Relaxed surfaces of NbHf2N3O2 (Cmcm)

Miller indices refer to the conventional cell with roughly a = 4.0 Å, b = 10.4 Å, c = 10.3 Å. A slab's termination, or an adsorbate's site, needn't be the most stable one. Unless it was free, the lattice is the bulk crystal's, which may come from another functional.

A (110) slab (12 Hf, 18 N, 6 Nb and 12 O atoms), relaxed in r2SCAN:
48
Lattice="5.5607 0 0 0 10.2818 0 0 0 24.8292" pbc="T T F"
N 1.326 6.025 7.518
N 1.326 9.398 7.518
N 1.807 2.57 7.79
Nb 2.136 7.711 8.134
Hf 2.656 0.63 8.166
Hf 2.656 4.511 8.166
O 3.714 6.37 8.489
O 3.714 9.053 8.489
O 4.615 1.216 8.686
O 4.615 3.925 8.686
Hf 5.524 5.814 9.142
Hf 5.524 9.608 9.142
Nb 0.514 2.57 9.23
N 1.013 7.711 9.666
N 1.504 0.796 9.781
N 1.504 4.345 9.781
N 5.259 5.967 11.268
N 5.259 9.456 11.268
N 0.198 2.57 11.448
Nb 0.644 7.711 11.788
Hf 1.216 0.664 11.882
Hf 1.216 4.477 11.882
O 2.139 6.368 12.292
O 2.139 9.055 12.292
O 3.066 1.227 12.537
O 3.066 3.914 12.537
Hf 3.989 5.805 12.947
Hf 3.989 9.618 12.947
Nb 4.561 2.57 13.041
N 5.007 7.711 13.382
N 5.506 0.826 13.562
N 5.506 4.315 13.562
N 3.701 5.937 15.048
N 3.701 9.486 15.048
N 4.192 2.57 15.163
Nb 4.691 7.711 15.599
Hf 5.242 0.673 15.688
Hf 5.242 4.468 15.688
O 0.59 6.357 16.143
O 0.59 9.066 16.143
O 1.491 1.229 16.34
O 1.491 3.912 16.34
Nb 3.068 2.57 16.695
Hf 2.549 5.771 16.663
Hf 2.549 9.652 16.663
N 3.398 7.711 17.039
N 3.879 0.884 17.312
N 3.879 4.257 17.312

A (100) slab (24 Hf, 36 N, 12 Nb and 24 O atoms), relaxed in r2SCAN:
96
Lattice="10.2818 0 0 0 10.3555 0 0 0 25.1396" pbc="T T F"
O 6.355 0.407 7.381
O 9.068 0.407 7.381
O 1.214 9.949 7.381
O 3.927 9.949 7.381
N 6.056 3.013 7.486
N 9.366 3.013 7.486
N 0.915 7.342 7.486
N 4.226 7.342 7.486
Hf 0.629 1.548 7.571
Hf 4.512 1.548 7.571
N 2.57 2.477 7.557
N 7.711 7.879 7.557
Hf 5.77 8.807 7.571
Hf 9.653 8.807 7.571
Nb 7.711 1.991 7.747
Nb 2.57 8.364 7.747
Nb 2.57 3.107 9.385
Nb 7.711 7.248 9.385
N 0.778 2.016 9.507
N 4.363 2.016 9.507
Hf 5.828 3.69 9.479
Hf 9.595 3.69 9.479
O 1.22 4.675 9.473
O 3.921 4.675 9.473
O 6.36 5.681 9.473
O 9.062 5.681 9.473
Hf 0.687 6.665 9.479
Hf 4.454 6.665 9.479
N 5.919 8.34 9.507
N 9.504 8.34 9.507
N 7.711 2.498 9.594
N 2.57 7.857 9.594
N 2.57 2.571 11.536
N 5.968 3.131 11.549
N 9.455 3.131 11.549
N 0.827 7.225 11.549
N 4.314 7.225 11.549
N 7.711 7.784 11.536
O 6.369 0.477 11.594
O 9.053 0.477 11.594
Hf 0.661 1.486 11.567
Hf 4.48 1.486 11.567
Hf 5.802 8.869 11.567
Hf 9.621 8.869 11.567
O 1.229 9.878 11.594
O 3.912 9.878 11.594
Nb 7.711 2.056 11.677
Nb 2.57 8.299 11.677
Nb 2.57 3.121 13.463
O 1.229 4.7 13.545
O 3.912 4.7 13.545
O 6.369 5.655 13.545
O 9.053 5.655 13.545
Nb 7.711 7.234 13.463
N 0.827 2.047 13.591
N 4.314 2.047 13.591
N 7.711 2.606 13.603
Hf 5.802 3.691 13.573
Hf 9.621 3.691 13.573
Hf 0.661 6.664 13.573
Hf 4.48 6.664 13.573
N 2.57 7.749 13.603
N 5.968 8.309 13.591
N 9.455 8.309 13.591
N 2.57 2.679 15.546
N 7.711 7.676 15.546
N 5.919 3.162 15.632
N 9.504 3.162 15.632
N 0.778 7.194 15.632
N 4.363 7.194 15.632
O 6.36 0.503 15.666
O 9.062 0.503 15.666
Hf 0.687 1.487 15.66
Hf 4.454 1.487 15.66
Hf 5.828 8.868 15.66
Hf 9.595 8.868 15.66
O 1.22 9.852 15.666
O 3.921 9.852 15.666
Nb 7.711 2.071 15.755
Nb 2.57 8.285 15.755
Nb 2.57 3.187 17.392
Nb 7.711 7.169 17.392
N 7.711 2.701 17.583
Hf 5.77 3.63 17.569
Hf 9.653 3.63 17.569
Hf 0.629 6.726 17.569
Hf 4.512 6.726 17.569
N 2.57 7.655 17.583
N 0.915 2.164 17.653
N 4.226 2.164 17.653
N 6.056 8.191 17.653
N 9.366 8.191 17.653
O 1.214 4.771 17.758
O 3.927 4.771 17.758
O 6.355 5.585 17.758
O 9.068 5.585 17.758

A (010) slab (8 Hf, 12 N, 4 Nb and 8 O atoms), relaxed in r2SCAN:
32
Lattice="4.0558 0 0 0 10.2818 0 0 0 24.3959" pbc="T T F"
O 0 6.302 7.548
O 0 9.12 7.548
Hf 0 0.512 8.667
Hf 0 4.629 8.667
Nb 0 7.711 8.815
N 2.028 0.808 9.039
N 2.028 4.333 9.039
N 2.028 7.711 9.542
N 0 2.57 9.581
Nb 2.028 2.57 10.067
N 0 5.91 10.209
N 0 9.513 10.209
Hf 2.028 5.872 10.755
Hf 2.028 9.551 10.755
O 2.028 1.234 11.681
O 2.028 3.907 11.681
O 2.028 6.375 12.715
O 2.028 9.048 12.715
Hf 2.028 0.731 13.641
Hf 2.028 4.41 13.641
N 0 0.769 14.187
N 0 4.372 14.187
Nb 2.028 7.711 14.328
N 0 7.711 14.815
N 2.028 2.57 14.854
N 2.028 5.949 15.357
N 2.028 9.474 15.357
Nb 0 2.57 15.581
Hf 0 5.653 15.729
Hf 0 9.77 15.729
O 0 1.161 16.848
O 0 3.979 16.848
